Relaxed structures from a DFT study of these cases:
- a 2-atom Al cluster on TiN(111), with a full layer of O in the places of the next N
- a single Al adatom on TiN(111), with a full layer of O in the places of the next N
- a 3-atom Al cluster on TiN(111), with a full layer of O in the places of the next N
- a 4-atom Al cluster on TiN(111), with a full layer of O in the places of the next N
- a 5-atom Al cluster on TiN(111), with a full layer of O in the places of the next N
- a 6-atom Al cluster on TiN(111), with a full layer of O in the places of the next N

They can include metastable forms and reference structures, such as a clean host or a free molecule. Learned potentials proposed many of the starting structures, and made any amorphous part.

A slab (Al4N36O24Ti48, net moment 0.9 μB), relaxed in r2SCAN+rVV10 with the first 48 atoms held:
112
Lattice="10.3475 0 0 -5.1737 8.9612 0 0 0 27.7" pbc="T T F"
O 1.725 0 2
O 6.898 0 2
O -0.862 1.494 2
O 4.311 1.494 2
O 1.725 2.987 2
O 6.898 2.987 2
O -0.862 4.481 2
O 4.311 4.481 2
O -3.449 5.974 2
O 1.725 5.974 2
O -0.862 7.468 2
O 4.311 7.468 2
Ti 3.449 0 2.95
Ti 8.623 0 2.95
Ti 0.862 1.494 2.95
Ti 6.036 1.494 2.95
Ti -1.725 2.987 2.95
Ti 3.449 2.987 2.95
Ti 0.862 4.481 2.95
Ti 6.036 4.481 2.95
Ti -1.725 5.974 2.95
Ti 3.449 5.974 2.95
Ti -4.312 7.468 2.95
Ti 0.862 7.468 2.95
N 0 0 4.17
N 5.174 0 4.17
N 2.587 1.494 4.17
N 7.761 1.494 4.17
N 0 2.987 4.17
N 5.174 2.987 4.17
N -2.587 4.481 4.17
N 2.587 4.481 4.17
N 0 5.974 4.17
N 5.174 5.974 4.17
N -2.587 7.468 4.17
N 2.587 7.468 4.17
Ti 1.725 0 5.389
Ti 6.898 0 5.389
Ti -0.862 1.494 5.389
Ti 4.311 1.494 5.389
Ti 1.725 2.987 5.389
Ti 6.898 2.987 5.389
Ti -0.862 4.481 5.389
Ti 4.311 4.481 5.389
Ti -3.449 5.974 5.389
Ti 1.725 5.974 5.389
Ti -0.862 7.468 5.389
Ti 4.311 7.468 5.389
N 3.456 0.001 6.618
N 8.617 0.01 6.618
N 0.86 1.5 6.618
N 6.033 1.487 6.618
N -1.718 2.986 6.618
N 3.443 2.977 6.618
N 0.858 4.475 6.618
N 6.041 4.473 6.605
N -1.713 5.974 6.618
N 3.44 5.974 6.606
N -4.307 7.475 6.605
N 0.858 7.473 6.618
Ti 5.177 2.992 7.827
Ti 2.589 4.486 7.827
Ti 7.755 4.48 7.827
Ti 5.173 5.974 7.791
Ti -2.592 7.468 7.827
Ti 2.589 7.463 7.827
Ti -5.17 8.957 7.827
Ti 5.174 0 7.882
Ti 2.573 1.47 7.877
Ti 7.747 1.517 7.878
Ti 0 2.987 7.882
Ti 0.027 5.974 7.878
N 4.305 4.47 9.023
N -3.437 5.974 9.023
N 4.305 7.478 9.023
N 1.732 0.012 9.074
N 6.879 0.006 9.086
N -0.857 1.513 9.086
N 4.316 1.474 9.086
N 1.705 2.982 9.086
N 6.905 2.975 9.074
N -0.848 4.467 9.086
N 1.711 5.974 9.074
N -0.848 7.482 9.086
Ti 6.051 4.454 10.118
Ti 3.418 5.974 10.118
Ti -4.296 7.495 10.117
Ti 8.578 0.077 10.216
Ti 3.405 2.91 10.215
Ti -1.635 5.974 10.216
Ti 0.852 1.495 10.334
Ti 6.026 1.492 10.333
Ti -1.719 2.997 10.333
Ti 0.867 4.471 10.333
Ti 0.867 7.478 10.333
Ti -1.719 8.952 10.333
O 5.174 0 11.295
O 2.577 1.476 11.283
O 7.751 1.511 11.283
O 0 2.987 11.295
O 0.02 5.974 11.283
O 5.079 3.162 11.427
O 2.785 4.486 11.427
O 7.656 4.65 11.426
O 5.176 5.976 11.371
O -2.691 7.299 11.426
O 2.785 7.462 11.426
O 5.079 8.787 11.426
Al 4.263 4.397 12.532
Al -3.359 5.974 12.528
Al 4.265 7.548 12.53
Al 5.173 5.974 14.386

A slab (Al4N36O24Ti48), relaxed in RPBE with the first 48 atoms held:
112
Lattice="10.3475 0 0 -5.1737 8.9612 0 0 0 27.7" pbc="T T F"
O 1.725 0 2
O 6.898 0 2
O -0.862 1.494 2
O 4.311 1.494 2
O 1.725 2.987 2
O 6.898 2.987 2
O -0.862 4.481 2
O 4.311 4.481 2
O -3.449 5.974 2
O 1.725 5.974 2
O -0.862 7.468 2
O 4.311 7.468 2
Ti 3.449 0 2.95
Ti 8.623 0 2.95
Ti 0.862 1.494 2.95
Ti 6.036 1.494 2.95
Ti -1.725 2.987 2.95
Ti 3.449 2.987 2.95
Ti 0.862 4.481 2.95
Ti 6.036 4.481 2.95
Ti -1.725 5.974 2.95
Ti 3.449 5.974 2.95
Ti -4.312 7.468 2.95
Ti 0.862 7.468 2.95
N 0 0 4.17
N 5.174 0 4.17
N 2.587 1.494 4.17
N 7.761 1.494 4.17
N 0 2.987 4.17
N 5.174 2.987 4.17
N -2.587 4.481 4.17
N 2.587 4.481 4.17
N 0 5.974 4.17
N 5.174 5.974 4.17
N -2.587 7.468 4.17
N 2.587 7.468 4.17
Ti 1.725 0 5.389
Ti 6.898 0 5.389
Ti -0.862 1.494 5.389
Ti 4.311 1.494 5.389
Ti 1.725 2.987 5.389
Ti 6.898 2.987 5.389
Ti -0.862 4.481 5.389
Ti 4.311 4.481 5.389
Ti -3.449 5.974 5.389
Ti 1.725 5.974 5.389
Ti -0.862 7.468 5.389
Ti 4.311 7.468 5.389
N 3.44 0.005 6.644
N 8.63 0.002 6.643
N 6.036 1.504 6.644
N -1.729 5.968 6.643
N 0.864 7.465 6.639
N 0.862 1.496 6.652
N -1.718 2.989 6.655
N 3.447 2.991 6.651
N 0.865 4.476 6.655
N 6.034 4.482 6.652
N 3.452 5.97 6.655
N 6.031 7.463 6.655
Ti 0.003 0.007 7.911
Ti 2.582 1.515 7.909
Ti 7.763 1.485 7.886
Ti 0.009 2.979 7.93
Ti 5.158 3.002 7.909
Ti 2.591 4.472 7.917
Ti 7.753 4.482 7.911
Ti -0.009 5.973 7.885
Ti 5.176 5.962 7.93
Ti -2.581 7.462 7.886
Ti 2.593 7.475 7.885
Ti 0.002 8.958 7.872
N 1.71 0.001 9.135
N 6.933 0.004 9.091
N 4.29 1.53 9.11
N 6.905 3 9.135
N 1.728 5.968 9.121
N -0.883 7.44 9.091
N 9.477 1.485 9.168
N 1.745 2.976 9.18
N -0.865 4.492 9.156
N 4.311 4.457 9.18
N -3.438 5.976 9.168
N 4.303 7.476 9.156
Ti 6.031 1.475 10.194
Ti 0.839 7.508 10.185
Ti -1.706 8.956 10.194
Ti 0.862 4.439 10.346
Ti 3.486 5.955 10.346
Ti 8.647 0.006 10.401
Ti 0.831 1.496 10.396
Ti -1.7 3.015 10.374
Ti 3.451 2.983 10.413
Ti 6.05 4.51 10.397
Ti -1.742 5.956 10.4
Ti 6 7.46 10.373
O -0.001 2.99 11.403
O 7.762 4.474 11.431
O 5.172 5.976 11.403
O -5.169 8.957 11.431
O 0.08 6.015 11.486
O 2.512 7.419 11.486
O 0.017 8.932 11.489
O 2.595 1.34 11.589
O 7.652 1.554 11.551
O 5.303 2.904 11.589
O -2.585 7.592 11.551
O 2.429 4.755 11.697
Al 1.578 6.229 12.577
Al 6.406 2.056 12.836
Al -2.397 8.922 12.837
Al 0.232 8.56 13.365

A slab (Al4N36O24Ti48), relaxed in PBEsol with the first 48 atoms held:
112
Lattice="10.3475 0 0 -5.1737 8.9612 0 0 0 27.7" pbc="T T F"
O 1.725 0 2
O 6.898 0 2
O -0.862 1.494 2
O 4.311 1.494 2
O 1.725 2.987 2
O 6.898 2.987 2
O -0.862 4.481 2
O 4.311 4.481 2
O -3.449 5.974 2
O 1.725 5.974 2
O -0.862 7.468 2
O 4.311 7.468 2
Ti 3.449 0 2.95
Ti 8.623 0 2.95
Ti 0.862 1.494 2.95
Ti 6.036 1.494 2.95
Ti -1.725 2.987 2.95
Ti 3.449 2.987 2.95
Ti 0.862 4.481 2.95
Ti 6.036 4.481 2.95
Ti -1.725 5.974 2.95
Ti 3.449 5.974 2.95
Ti -4.312 7.468 2.95
Ti 0.862 7.468 2.95
N 0 0 4.17
N 5.174 0 4.17
N 2.587 1.494 4.17
N 7.761 1.494 4.17
N 0 2.987 4.17
N 5.174 2.987 4.17
N -2.587 4.481 4.17
N 2.587 4.481 4.17
N 0 5.974 4.17
N 5.174 5.974 4.17
N -2.587 7.468 4.17
N 2.587 7.468 4.17
Ti 1.725 0 5.389
Ti 6.898 0 5.389
Ti -0.862 1.494 5.389
Ti 4.311 1.494 5.389
Ti 1.725 2.987 5.389
Ti 6.898 2.987 5.389
Ti -0.862 4.481 5.389
Ti 4.311 4.481 5.389
Ti -3.449 5.974 5.389
Ti 1.725 5.974 5.389
Ti -0.862 7.468 5.389
Ti 4.311 7.468 5.389
N 3.438 0.006 6.599
N 8.632 0.002 6.598
N 0.861 1.496 6.607
N 6.037 1.506 6.599
N -1.718 2.99 6.61
N 3.446 2.992 6.607
N 0.866 4.476 6.611
N 6.035 4.483 6.607
N -1.73 5.968 6.598
N 3.452 5.969 6.611
N 0.865 7.464 6.594
N 6.03 7.463 6.61
Ti 0.001 0.007 7.836
Ti 2.579 1.518 7.835
Ti 7.767 1.486 7.812
Ti 5.157 3.006 7.834
Ti 2.592 4.471 7.846
Ti 7.754 4.483 7.836
Ti -0.011 5.971 7.809
Ti -2.583 7.458 7.812
Ti 2.595 7.476 7.809
Ti 0.002 8.959 7.796
Ti 0.01 2.979 7.853
Ti 5.176 5.961 7.853
N 1.709 0.001 9.026
N 6.938 0.003 8.983
N 4.288 1.535 9.001
N 6.905 3.001 9.026
N -0.867 4.492 9.05
N 1.728 5.969 9.013
N -0.884 7.435 8.983
N 4.304 7.478 9.05
N 9.477 1.485 9.063
N 1.746 2.976 9.076
N 4.311 4.457 9.076
N -3.438 5.977 9.063
Ti 0.838 7.51 10.045
Ti 6.029 1.471 10.05
Ti -1.701 8.956 10.05
Ti -1.701 3.015 10.239
Ti 0.854 4.437 10.209
Ti 3.491 5.96 10.209
Ti 6 7.461 10.239
Ti 8.648 0.006 10.267
Ti 0.829 1.497 10.26
Ti 3.453 2.981 10.276
Ti 6.05 4.512 10.26
Ti -1.742 5.956 10.267
O -0.003 2.991 11.241
O 5.172 5.978 11.241
O 7.759 4.469 11.266
O 0.082 6.018 11.315
O 2.508 7.419 11.315
O 0.014 8.936 11.301
O -5.163 8.957 11.266
O 2.6 1.334 11.409
O 7.645 1.55 11.374
O 5.306 2.896 11.409
O -2.578 7.596 11.374
O 2.42 4.769 11.516
Al 1.574 6.235 12.379
Al 6.401 2.048 12.638
Al -2.388 8.923 12.638
Al 0.232 8.56 13.139

A slab (Al4N36O24Ti48, net moment 0.9 μB), relaxed in RPBE with the first 48 atoms held:
112
Lattice="10.3475 0 0 -5.1737 8.9612 0 0 0 27.7" pbc="T T F"
O 1.725 0 2
O 6.898 0 2
O -0.862 1.494 2
O 4.311 1.494 2
O 1.725 2.987 2
O 6.898 2.987 2
O -0.862 4.481 2
O 4.311 4.481 2
O -3.449 5.974 2
O 1.725 5.974 2
O -0.862 7.468 2
O 4.311 7.468 2
Ti 3.449 0 2.95
Ti 8.623 0 2.95
Ti 0.862 1.494 2.95
Ti 6.036 1.494 2.95
Ti -1.725 2.987 2.95
Ti 3.449 2.987 2.95
Ti 0.862 4.481 2.95
Ti 6.036 4.481 2.95
Ti -1.725 5.974 2.95
Ti 3.449 5.974 2.95
Ti -4.312 7.468 2.95
Ti 0.862 7.468 2.95
N 0 0 4.17
N 5.174 0 4.17
N 2.587 1.494 4.17
N 7.761 1.494 4.17
N 0 2.987 4.17
N 5.174 2.987 4.17
N -2.587 4.481 4.17
N 2.587 4.481 4.17
N 0 5.974 4.17
N 5.174 5.974 4.17
N -2.587 7.468 4.17
N 2.587 7.468 4.17
Ti 1.725 0 5.389
Ti 6.898 0 5.389
Ti -0.862 1.494 5.389
Ti 4.311 1.494 5.389
Ti 1.725 2.987 5.389
Ti 6.898 2.987 5.389
Ti -0.862 4.481 5.389
Ti 4.311 4.481 5.389
Ti -3.449 5.974 5.389
Ti 1.725 5.974 5.389
Ti -0.862 7.468 5.389
Ti 4.311 7.468 5.389
N 3.455 0 6.65
N 8.618 0.009 6.65
N 0.859 1.498 6.65
N 6.033 1.489 6.65
N -1.719 2.988 6.65
N 3.444 2.979 6.65
N 0.86 4.476 6.65
N 6.04 4.474 6.639
N -1.714 5.974 6.65
N 3.442 5.974 6.639
N -4.308 7.474 6.639
N 0.86 7.473 6.65
Ti 5.174 0 7.933
Ti 2.573 1.469 7.928
Ti 7.747 1.518 7.928
Ti 0 2.987 7.933
Ti 5.175 2.993 7.882
Ti 2.592 4.485 7.882
Ti 7.755 4.483 7.882
Ti 0.028 5.974 7.928
Ti 5.173 5.974 7.852
Ti -2.593 7.466 7.881
Ti 2.592 7.464 7.882
Ti 5.175 8.955 7.881
N 1.729 0.008 9.146
N 6.903 2.979 9.146
N 4.307 4.473 9.103
N -3.44 5.974 9.103
N 1.716 5.974 9.146
N 4.307 7.476 9.103
N 6.88 0.008 9.158
N -0.86 1.514 9.158
N 4.314 1.474 9.157
N 1.706 2.979 9.158
N -0.846 4.468 9.158
N -0.846 7.48 9.158
Ti 6.052 4.453 10.222
Ti 3.417 5.974 10.222
Ti -4.295 7.496 10.222
Ti 8.581 0.072 10.309
Ti 3.408 2.916 10.308
Ti -1.641 5.974 10.309
Ti 0.855 1.5 10.42
Ti 6.028 1.488 10.419
Ti -1.716 2.991 10.419
Ti 0.861 4.471 10.419
Ti 0.862 7.477 10.419
Ti -1.716 8.957 10.42
O 5.174 0 11.419
O 2.577 1.477 11.404
O 7.751 1.51 11.404
O 0 2.987 11.419
O 0.019 5.974 11.404
O 5.175 5.975 11.53
O 5.085 3.143 11.56
O 2.766 4.482 11.56
O 7.669 4.635 11.56
O -2.678 7.314 11.56
O 2.766 7.466 11.56
O 5.086 8.805 11.56
Al 4.254 4.381 12.69
Al -3.339 5.974 12.687
Al 4.255 7.565 12.688
Al 5.173 5.974 14.57

A slab (Al4N36O24Ti48, net moment 0.9 μB), relaxed in PBEsol with the first 48 atoms held:
112
Lattice="10.3475 0 0 -5.1737 8.9612 0 0 0 27.7" pbc="T T F"
O 1.725 0 2
O 6.898 0 2
O -0.862 1.494 2
O 4.311 1.494 2
O 1.725 2.987 2
O 6.898 2.987 2
O -0.862 4.481 2
O 4.311 4.481 2
O -3.449 5.974 2
O 1.725 5.974 2
O -0.862 7.468 2
O 4.311 7.468 2
Ti 3.449 0 2.95
Ti 8.623 0 2.95
Ti 0.862 1.494 2.95
Ti 6.036 1.494 2.95
Ti -1.725 2.987 2.95
Ti 3.449 2.987 2.95
Ti 0.862 4.481 2.95
Ti 6.036 4.481 2.95
Ti -1.725 5.974 2.95
Ti 3.449 5.974 2.95
Ti -4.312 7.468 2.95
Ti 0.862 7.468 2.95
N 0 0 4.17
N 5.174 0 4.17
N 2.587 1.494 4.17
N 7.761 1.494 4.17
N 0 2.987 4.17
N 5.174 2.987 4.17
N -2.587 4.481 4.17
N 2.587 4.481 4.17
N 0 5.974 4.17
N 5.174 5.974 4.17
N -2.587 7.468 4.17
N 2.587 7.468 4.17
Ti 1.725 0 5.389
Ti 6.898 0 5.389
Ti -0.862 1.494 5.389
Ti 4.311 1.494 5.389
Ti 1.725 2.987 5.389
Ti 6.898 2.987 5.389
Ti -0.862 4.481 5.389
Ti 4.311 4.481 5.389
Ti -3.449 5.974 5.389
Ti 1.725 5.974 5.389
Ti -0.862 7.468 5.389
Ti 4.311 7.468 5.389
N 3.456 0 6.604
N 8.618 0.009 6.605
N 0.859 1.5 6.604
N 6.033 1.488 6.604
N -1.718 2.987 6.604
N 3.444 2.978 6.605
N 0.859 4.475 6.604
N 6.04 4.473 6.593
N -1.714 5.974 6.605
N 3.441 5.974 6.593
N -4.307 7.475 6.593
N 0.859 7.473 6.604
Ti 5.177 2.992 7.806
Ti 2.589 4.486 7.806
Ti 7.755 4.48 7.806
Ti 5.173 5.974 7.772
Ti -2.592 7.468 7.806
Ti 2.589 7.463 7.806
Ti -5.171 8.957 7.806
Ti 5.174 0 7.858
Ti 2.573 1.47 7.853
Ti 7.747 1.518 7.853
Ti 0 2.987 7.858
Ti 0.028 5.974 7.853
N 1.731 0.011 9.04
N 6.904 2.977 9.04
N 4.306 4.472 8.992
N -3.439 5.974 8.992
N 1.713 5.974 9.04
N 4.306 7.477 8.992
N 6.88 0.007 9.051
N -0.859 1.513 9.051
N 4.315 1.474 9.05
N 1.706 2.981 9.051
N -0.847 4.468 9.051
N -0.847 7.481 9.051
Ti 6.052 4.453 10.08
Ti 3.418 5.974 10.08
Ti -4.296 7.495 10.08
Ti 8.58 0.075 10.173
Ti 3.406 2.913 10.172
Ti -1.638 5.974 10.173
Ti 0.855 1.498 10.284
Ti 6.028 1.489 10.284
Ti -1.717 2.992 10.284
Ti 0.862 4.472 10.284
Ti 0.863 7.477 10.284
Ti -1.717 8.957 10.284
O 2.578 1.478 11.24
O 7.752 1.509 11.24
O 0.018 5.974 11.24
O 5.174 0 11.25
O 0 2.987 11.25
O 5.175 5.976 11.34
O 5.086 3.148 11.385
O 2.77 4.485 11.385
O 7.665 4.637 11.384
O -2.683 7.312 11.384
O 2.77 7.463 11.384
O 5.086 8.8 11.384
Al 4.26 4.392 12.482
Al -3.352 5.974 12.479
Al 4.262 7.553 12.48
Al 5.173 5.974 14.331

A slab (Al5N36O24Ti48), relaxed in r2SCAN+rVV10 with the first 48 atoms held:
113
Lattice="10.3475 0 0 -5.1737 8.9612 0 0 0 27.7" pbc="T T F"
O 1.725 0 2
O 6.898 0 2
O -0.862 1.494 2
O 4.311 1.494 2
O 1.725 2.987 2
O 6.898 2.987 2
O -0.862 4.481 2
O 4.311 4.481 2
O -3.449 5.974 2
O 1.725 5.974 2
O -0.862 7.468 2
O 4.311 7.468 2
Ti 3.449 0 2.95
Ti 8.623 0 2.95
Ti 0.862 1.494 2.95
Ti 6.036 1.494 2.95
Ti -1.725 2.987 2.95
Ti 3.449 2.987 2.95
Ti 0.862 4.481 2.95
Ti 6.036 4.481 2.95
Ti -1.725 5.974 2.95
Ti 3.449 5.974 2.95
Ti -4.312 7.468 2.95
Ti 0.862 7.468 2.95
N 0 0 4.17
N 5.174 0 4.17
N 2.587 1.494 4.17
N 7.761 1.494 4.17
N 0 2.987 4.17
N 5.174 2.987 4.17
N -2.587 4.481 4.17
N 2.587 4.481 4.17
N 0 5.974 4.17
N 5.174 5.974 4.17
N -2.587 7.468 4.17
N 2.587 7.468 4.17
Ti 1.725 0 5.389
Ti 6.898 0 5.389
Ti -0.862 1.494 5.389
Ti 4.311 1.494 5.389
Ti 1.725 2.987 5.389
Ti 6.898 2.987 5.389
Ti -0.862 4.481 5.389
Ti 4.311 4.481 5.389
Ti -3.449 5.974 5.389
Ti 1.725 5.974 5.389
Ti -0.862 7.468 5.389
Ti 4.311 7.468 5.389
N 3.453 0.007 6.631
N 0.866 1.49 6.615
N 6.028 1.496 6.623
N 3.444 2.985 6.625
N 8.617 2.982 6.612
N 0.867 4.478 6.616
N 6.029 4.474 6.61
N -1.719 5.981 6.615
N 3.451 5.977 6.627
N -4.311 7.47 6.618
N 0.861 7.476 6.62
N 3.454 8.954 6.622
Ti 0.007 2.98 7.841
Ti -2.597 4.506 7.82
Ti 0.022 5.975 7.842
Ti 5.202 5.965 7.848
Ti 0.006 0.001 7.858
Ti 5.188 0.007 7.873
Ti 2.564 1.496 7.887
Ti 7.75 1.458 7.85
Ti 5.159 2.99 7.886
Ti 2.584 4.492 7.855
Ti -2.589 7.465 7.857
Ti 2.569 7.477 7.869
N -0.83 1.463 9.041
N -0.847 4.494 9.01
N 1.716 0.018 9.073
N 6.892 0.019 9.096
N 4.325 1.511 9.1
N 1.719 2.979 9.111
N 6.843 2.989 9.05
N 4.317 4.457 9.072
N 1.705 5.966 9.059
N 6.886 5.96 9.063
N -0.843 7.462 9.079
N 4.326 7.488 9.07
Ti 8.599 2.966 10.011
Ti 3.451 5.943 10.115
Ti 3.42 0.068 10.212
Ti 0.852 4.465 10.226
Ti -1.762 5.931 10.179
Ti -4.234 7.482 10.228
Ti 0.921 7.478 10.22
Ti 8.594 0.085 10.263
Ti 0.861 1.483 10.325
Ti 6.05 1.509 10.344
Ti 3.474 2.961 10.339
Ti 6.019 4.488 10.305
O 2.571 1.49 11.304
O 5.176 3.014 11.312
O -0.139 3.019 11.355
O -2.506 4.382 11.35
O 5.141 6.066 11.37
O 2.691 7.429 11.408
O -2.445 7.47 11.425
O 7.899 1.726 11.494
O 2.589 4.58 11.463
O -0.074 6.007 11.472
O 5.058 8.73 11.53
O -0.095 8.804 11.486
Al 4.272 7.297 12.433
Al -1.615 3.209 12.506
Al -0.97 7.554 12.499
Al 2.465 5.455 13.055
Al -0.145 5.326 13.385

A slab (Al5N36O24Ti48, net moment 0.9 μB), relaxed in r2SCAN+rVV10 with the first 48 atoms held:
113
Lattice="10.3475 0 0 -5.1737 8.9612 0 0 0 27.7" pbc="T T F"
O 1.725 0 2
O 6.898 0 2
O -0.862 1.494 2
O 4.311 1.494 2
O 1.725 2.987 2
O 6.898 2.987 2
O -0.862 4.481 2
O 4.311 4.481 2
O -3.449 5.974 2
O 1.725 5.974 2
O -0.862 7.468 2
O 4.311 7.468 2
Ti 3.449 0 2.95
Ti 8.623 0 2.95
Ti 0.862 1.494 2.95
Ti 6.036 1.494 2.95
Ti -1.725 2.987 2.95
Ti 3.449 2.987 2.95
Ti 0.862 4.481 2.95
Ti 6.036 4.481 2.95
Ti -1.725 5.974 2.95
Ti 3.449 5.974 2.95
Ti -4.312 7.468 2.95
Ti 0.862 7.468 2.95
N 0 0 4.17
N 5.174 0 4.17
N 2.587 1.494 4.17
N 7.761 1.494 4.17
N 0 2.987 4.17
N 5.174 2.987 4.17
N -2.587 4.481 4.17
N 2.587 4.481 4.17
N 0 5.974 4.17
N 5.174 5.974 4.17
N -2.587 7.468 4.17
N 2.587 7.468 4.17
Ti 1.725 0 5.389
Ti 6.898 0 5.389
Ti -0.862 1.494 5.389
Ti 4.311 1.494 5.389
Ti 1.725 2.987 5.389
Ti 6.898 2.987 5.389
Ti -0.862 4.481 5.389
Ti 4.311 4.481 5.389
Ti -3.449 5.974 5.389
Ti 1.725 5.974 5.389
Ti -0.862 7.468 5.389
Ti 4.311 7.468 5.389
N 8.61 0.004 6.613
N 0.862 1.495 6.609
N 6.035 1.495 6.621
N 3.457 2.989 6.616
N 8.619 2.992 6.624
N 0.857 4.487 6.615
N 6.037 4.474 6.62
N -1.718 5.971 6.622
N 3.441 5.97 6.617
N -4.305 7.464 6.604
N 0.857 7.467 6.625
N -1.713 8.958 6.621
Ti 2.584 1.498 7.833
Ti 0.013 2.986 7.834
Ti 5.177 5.984 7.826
Ti -2.591 7.465 7.826
Ti 2.59 7.47 7.839
Ti 5.162 8.948 7.807
Ti 5.197 0.008 7.901
Ti 7.751 1.497 7.856
Ti 5.181 2.985 7.867
Ti 2.57 4.459 7.861
Ti 7.746 4.492 7.887
Ti 0.007 5.974 7.89
N 9.475 1.498 9.037
N 1.716 3.014 9.049
N 4.307 7.468 9.02
N -3.439 8.95 9.028
N 6.892 0.005 9.103
N 4.345 1.49 9.072
N 6.878 2.985 9.097
N -0.855 4.502 9.096
N 4.312 4.459 9.059
N -3.433 5.975 9.068
N 1.695 5.967 9.085
N -0.847 7.453 9.096
Ti 0.886 1.524 10.113
Ti 3.422 5.966 10.133
Ti 6.029 7.435 10.139
Ti 3.413 2.904 10.204
Ti -1.761 3.06 10.23
Ti 3.43 8.934 10.174
Ti -1.641 8.959 10.231
Ti 6.054 1.501 10.342
Ti 0.843 4.47 10.329
Ti 6.059 4.498 10.272
Ti -1.71 5.989 10.346
Ti 0.869 7.465 10.349
O 5.184 0.007 11.301
O 7.744 4.501 11.288
O 0.01 5.965 11.306
O 0.06 0.074 11.354
O 2.489 1.332 11.425
O 7.958 1.487 11.44
O -0.084 2.821 11.428
O 2.674 4.429 11.368
O 5.066 6.048 11.427
O -2.7 7.624 11.424
O 5.023 3.167 11.491
O 2.789 7.411 11.471
Al -0.885 1.537 12.516
Al -3.432 8.945 12.493
Al 4.05 4.307 12.613
Al 4.071 6.997 12.794
Al 5.115 8.884 14.344

A slab (Al5N36O24Ti48), relaxed in RPBE with the first 48 atoms held:
113
Lattice="10.3475 0 0 -5.1737 8.9612 0 0 0 27.7" pbc="T T F"
O 1.725 0 2
O 6.898 0 2
O -0.862 1.494 2
O 4.311 1.494 2
O 1.725 2.987 2
O 6.898 2.987 2
O -0.862 4.481 2
O 4.311 4.481 2
O -3.449 5.974 2
O 1.725 5.974 2
O -0.862 7.468 2
O 4.311 7.468 2
Ti 3.449 0 2.95
Ti 8.623 0 2.95
Ti 0.862 1.494 2.95
Ti 6.036 1.494 2.95
Ti -1.725 2.987 2.95
Ti 3.449 2.987 2.95
Ti 0.862 4.481 2.95
Ti 6.036 4.481 2.95
Ti -1.725 5.974 2.95
Ti 3.449 5.974 2.95
Ti -4.312 7.468 2.95
Ti 0.862 7.468 2.95
N 0 0 4.17
N 5.174 0 4.17
N 2.587 1.494 4.17
N 7.761 1.494 4.17
N 0 2.987 4.17
N 5.174 2.987 4.17
N -2.587 4.481 4.17
N 2.587 4.481 4.17
N 0 5.974 4.17
N 5.174 5.974 4.17
N -2.587 7.468 4.17
N 2.587 7.468 4.17
Ti 1.725 0 5.389
Ti 6.898 0 5.389
Ti -0.862 1.494 5.389
Ti 4.311 1.494 5.389
Ti 1.725 2.987 5.389
Ti 6.898 2.987 5.389
Ti -0.862 4.481 5.389
Ti 4.311 4.481 5.389
Ti -3.449 5.974 5.389
Ti 1.725 5.974 5.389
Ti -0.862 7.468 5.389
Ti 4.311 7.468 5.389
N 0.866 1.49 6.647
N 8.618 2.982 6.644
N 0.866 4.479 6.648
N 6.03 4.476 6.643
N -1.72 5.98 6.648
N 3.453 0.007 6.662
N 6.028 1.494 6.655
N 3.444 2.986 6.656
N 3.45 5.976 6.66
N -4.309 7.469 6.651
N 0.863 7.475 6.652
N 3.453 8.954 6.653
Ti 0.005 0 7.91
Ti 5.187 0.003 7.924
Ti 2.564 1.497 7.936
Ti 7.75 1.46 7.9
Ti 0.005 2.981 7.894
Ti 5.159 2.99 7.937
Ti -2.595 4.503 7.874
Ti 2.584 4.49 7.906
Ti 0.02 5.977 7.898
Ti 5.2 5.966 7.903
Ti -2.586 7.465 7.911
Ti 2.572 7.475 7.922
N 1.717 0.017 9.146
N -0.836 1.467 9.113
N 6.848 2.987 9.123
N -0.849 4.491 9.088
N 4.314 4.46 9.147
N 1.708 5.967 9.136
N 6.89 5.963 9.138
N 4.324 7.486 9.147
N 6.894 0.016 9.17
N 4.324 1.51 9.172
N 1.717 2.98 9.181
N -0.844 7.462 9.156
Ti 8.599 2.966 10.121
Ti 3.451 5.945 10.222
Ti 3.423 0.06 10.307
Ti 0.854 4.465 10.322
Ti -1.758 5.935 10.28
Ti -4.248 7.481 10.321
Ti 0.91 7.481 10.316
Ti 8.605 0.076 10.355
Ti 0.866 1.489 10.407
Ti 6.05 1.513 10.429
Ti 3.47 2.96 10.428
Ti 6.017 4.482 10.391
O 2.57 1.489 11.424
O 5.174 3.007 11.433
O -0.124 3.014 11.49
O -2.517 4.391 11.482
O 5.151 6.054 11.506
O 2.679 7.44 11.54
O 7.887 1.708 11.621
O 2.584 4.568 11.598
O -0.065 6.005 11.619
O -2.46 7.47 11.556
O -0.087 8.819 11.619
O 5.07 8.744 11.663
Al 4.276 7.302 12.59
Al -1.626 3.194 12.659
Al -0.972 7.559 12.655
Al 2.468 5.44 13.227
Al -0.162 5.309 13.582
